Relaxed crystal structures

Sc(TeO3)F (Pnna), relaxed in r2SCAN:
{"group": "Pnna", "cell": {"a": 5.796, "b": 22.125, "c": 5.538}, "sites": [["Sc", "4c", 0.25, 0, 0.1776], ["Sc", "4d", 0.072, 0.25, 0.25], ["Te", "8e", 0.2067, 0.6076, 0.8046], ["O", "8e", 0.0455, 0.1606, 0.3508], ["O", "8e", 0.0561, 0.5505, 0.5948], ["O", "8e", 0.1367, 0.5608, 0.0749], ["F", "8e", 0.1849, 0.7315, 0.5019]]}

Sc7Ru2Te2 (Imm2), relaxed in PBEsol:
{"group": "Imm2", "cell": {"a": 3.727, "b": 14.536, "c": 8.586}, "sites": [["Sc", "2a", 0, 0, 0], ["Sc", "4d", 0, 0.1341, 0.4142], ["Sc", "4d", 0, 0.3164, 0.6279], ["Sc", "4d", 0, 0.3497, 0.257], ["Ru", "4d", 0, 0.2363, 0.9356], ["Te", "2a", 0, 0, 0.6636], ["Te", "2b", 0, 0.5, 0.7638]]}
